Relaxed structures from a DFT study of a free-standing (001) film of 3 cation layers cut from polar orthorhombic (Pca21) Hf0.5Zr0.5O2; polar axis c, Hf and Zr in alternate planes, with 1 × (F⁻ added on the positive face and O replaced by F on the negative face) per 26 Å² cell

They can include metastable forms, forms that only their symmetry keeps from distorting, and reference structures, such as a clean host or a free molecule. Many lattices were held, and may come from another functional. Learned potentials proposed many of the starting structures, and made any amorphous part.

A film (2 F, 3 Hf, 11 O and 3 Zr atoms), relaxed in r2SCAN+rVV10:
19
Lattice="5.0381 0 0 -0.0016 5.2489 0 0 0 21.5" pbc="T T F"
F 2.162 1.025 7.01
O 0.332 3.268 7.756
O 4.395 0.502 8.271
Zr 3.714 2.331 8.305
Hf 1.168 5.032 8.371
O 2.673 3.864 9.283
O 2.163 1.258 9.523
O 4.478 2.084 10.287
O 0.454 4.601 10.315
Hf 3.704 0.192 10.71
Zr 1.297 2.738 10.783
O 2.738 3.958 11.848
O 2.322 1.314 12.004
O 4.695 0.625 12.703
O 0.376 3.269 12.736
Zr 3.59 2.497 13.246
Hf 1.497 4.985 13.208
O 2.649 3.773 14.362
F 2.282 1.146 14.49

A film (2 F, 3 Hf, 11 O and 3 Zr atoms), relaxed in r2SCAN+rVV10:
19
Lattice="5.0381 0 0 -0.0016 5.2489 0 0 0 21.4" pbc="T T F"
F 2.772 3.845 6.988
O 4.791 0.689 7.684
Zr 3.889 2.437 8.291
O 0.673 3.121 8.311
Hf 1.364 4.97 8.319
O 2.395 1.254 9.246
O 2.933 3.942 9.469
O 4.557 1.98 10.281
O 0.565 4.731 10.253
Zr 1.354 2.773 10.589
Hf 3.769 0.151 10.822
O 2.256 1.313 11.879
O 2.671 3.929 11.877
O 0.27 3.289 12.62
O 4.6 0.604 12.759
Zr 3.506 2.495 13.213
Hf 1.42 4.948 13.167
F 2.205 1.139 14.412
O 2.537 3.75 14.352
